Relaxed structures: P4/mmm FePt(100) on P-421m BaSe3(101)

6 cells of FePt(100) on 1 of BaSe3(101), with [001] along [010]; the film is strained by +3.2% and −1.5% in the plane and −0.9% along its normal. The learned potential PET-MAD placed the film on the substrate, for up to three pairs of terminations. DFT then relaxed up to 6 Å on each side of the interface, with the rest of the substrate held and the rest of the film rigid, and the same atoms of each slab alone.

The interface (14 Ba, 30 Fe, 30 Pt and 42 Se atoms), relaxed in r2SCAN+rVV10:
116
Lattice="7.3075 0 0 0 8.4428 0 0 0 53.76" pbc="T T F"
Se 5.028 3.914 7.357
Ba 3.701 1.104 8.308
Se 0.079 0.675 8.712
Se 2.337 6.422 8.741
Se 5.891 7.321 9.08
Se 3.746 4.552 9.241
Ba 7.252 4.404 9.826
Se 1.395 1.34 10.581
Se 5.093 1.928 11.133
Ba 3.636 7.371 11.735
Se 7.298 7.068 12.378
Se 2.246 4.382 12.486
Se 5.91 5.188 12.813
Se 3.654 2.51 12.937
Ba 0 2.147 13.563
Se 1.397 7.607 14.213
Se 5.051 8.292 14.744
Ba 3.654 5.309 15.393
Se 0 4.946 16.02
Se 2.256 2.268 16.144
Se 5.91 3.07 16.473
Se 3.654 0.392 16.596
Ba 0 0.029 17.223
Se 1.397 5.489 17.873
Se 5.051 6.174 18.404
Ba 3.654 3.191 19.053
Se 0 2.828 19.68
Se 2.256 0.15 19.804
Se 5.91 0.952 20.133
Se 3.654 6.717 20.256
Ba 0 6.354 20.883
Se 1.397 3.371 21.533
Se 5.051 4.056 22.064
Ba 3.654 1.073 22.713
Se 0 0.711 23.34
Se 2.256 6.475 23.464
Se 5.91 7.277 23.793
Se 3.654 4.599 23.916
Ba 0 4.236 24.543
Se 1.397 1.253 25.193
Se 5.051 1.938 25.724
Ba 3.654 7.398 26.373
Se 0 7.036 27
Se 2.168 4.288 27.176
Se 5.938 5.156 27.485
Se 3.628 2.417 27.597
Ba 7.107 1.955 28.148
Se 1.492 7.656 28.782
Se 4.764 8.375 29.439
Ba 3.653 5.354 29.871
Ba 7.054 8.011 31.555
Se 1.608 2.184 32.166
Se 5.266 2.307 32.271
Se 1.603 5.444 32.336
Se 5.534 5.328 32.441
Se 3.618 8.074 33.199
Fe 1.661 3.715 34.086
Fe 5.352 3.714 34.222
Fe 1.707 1.148 34.265
Fe 5.304 1.178 34.319
Fe 1.712 6.522 34.397
Fe 5.306 6.522 34.446
Pt 7.169 8.048 35.481
Pt 3.475 2.428 35.642
Pt 7.189 2.412 35.611
Pt 3.482 5.182 35.64
Pt 7.189 5.205 35.619
Pt 3.488 8.039 35.69
Fe 1.661 0.995 37.016
Fe 5.346 1.021 37.008
Fe 1.665 3.811 37.007
Fe 5.345 3.802 36.999
Fe 1.663 6.622 37.027
Fe 5.347 6.601 37.007
Pt 7.167 2.397 38.346
Pt 7.153 8.028 38.31
Pt 3.497 2.4 38.353
Pt 3.504 5.208 38.354
Pt 7.162 5.211 38.35
Pt 3.509 8.029 38.352
Fe 1.679 0.991 39.701
Fe 5.333 0.991 39.701
Fe 1.679 3.806 39.701
Fe 5.333 3.806 39.701
Fe 1.679 6.62 39.701
Fe 5.333 6.62 39.701
Pt 3.506 2.399 41.052
Pt 7.16 2.399 41.052
Pt 3.506 5.213 41.052
Pt 7.16 5.213 41.052
Pt 3.506 8.027 41.052
Pt 7.16 8.027 41.052
Fe 1.679 0.991 42.403
Fe 5.333 0.991 42.403
Fe 1.679 3.806 42.403
Fe 5.333 3.806 42.403
Fe 1.679 6.62 42.403
Fe 5.333 6.62 42.403
Pt 3.506 2.399 43.753
Pt 7.16 2.399 43.753
Pt 3.506 5.213 43.753
Pt 7.16 5.213 43.753
Pt 3.506 8.027 43.753
Pt 7.16 8.027 43.753
Fe 1.679 0.991 45.104
Fe 5.333 0.991 45.104
Fe 1.679 3.806 45.104
Fe 5.333 3.806 45.104
Fe 1.679 6.62 45.104
Fe 5.333 6.62 45.104
Pt 3.506 2.399 46.455
Pt 7.16 2.399 46.455
Pt 3.506 5.213 46.455
Pt 7.16 5.213 46.455
Pt 3.506 8.027 46.455
Pt 7.16 8.027 46.455

The strained slab of P4/mmm FePt(100) alone (30 Fe and 30 Pt atoms), relaxed in r2SCAN+rVV10:
60
Lattice="7.3075 0 0 0 8.4428 0 0 0 25.6" pbc="T T F"
Fe 1.704 0.952 6.91
Fe 5.354 0.952 6.91
Fe 1.702 3.767 6.914
Fe 5.356 3.767 6.914
Fe 1.7 6.58 6.91
Fe 5.357 6.58 6.91
Pt 3.529 2.36 7.969
Pt 7.183 2.359 7.965
Pt 3.529 5.174 7.965
Pt 7.183 5.173 7.969
Pt 3.529 7.988 7.966
Pt 7.183 7.988 7.966
Fe 1.702 0.951 9.372
Fe 5.356 0.951 9.372
Fe 1.702 3.766 9.374
Fe 5.356 3.766 9.374
Fe 1.702 6.582 9.372
Fe 5.356 6.582 9.372
Pt 3.529 2.36 10.743
Pt 7.183 2.359 10.742
Pt 3.529 5.173 10.742
Pt 7.183 5.173 10.743
Pt 3.529 7.988 10.742
Pt 7.183 7.988 10.742
Fe 1.702 0.952 12.125
Fe 5.356 0.952 12.125
Fe 1.702 3.766 12.125
Fe 5.356 3.766 12.125
Fe 1.702 6.581 12.125
Fe 5.356 6.581 12.125
Pt 3.529 2.359 13.475
Pt 7.183 2.359 13.475
Pt 3.529 5.173 13.475
Pt 7.183 5.173 13.475
Pt 3.529 7.988 13.475
Pt 7.183 7.988 13.475
Fe 1.702 0.952 14.826
Fe 5.356 0.952 14.826
Fe 1.702 3.766 14.826
Fe 5.356 3.766 14.826
Fe 1.702 6.581 14.826
Fe 5.356 6.581 14.826
Pt 3.529 2.359 16.177
Pt 7.183 2.359 16.177
Pt 3.529 5.173 16.177
Pt 7.183 5.173 16.177
Pt 3.529 7.988 16.177
Pt 7.183 7.988 16.177
Fe 1.702 0.952 17.528
Fe 5.356 0.952 17.528
Fe 1.702 3.766 17.528
Fe 5.356 3.766 17.528
Fe 1.702 6.581 17.528
Fe 5.356 6.581 17.528
Pt 3.529 2.359 18.879
Pt 7.183 2.359 18.879
Pt 3.529 5.173 18.879
Pt 7.183 5.173 18.879
Pt 3.529 7.988 18.879
Pt 7.183 7.988 18.879
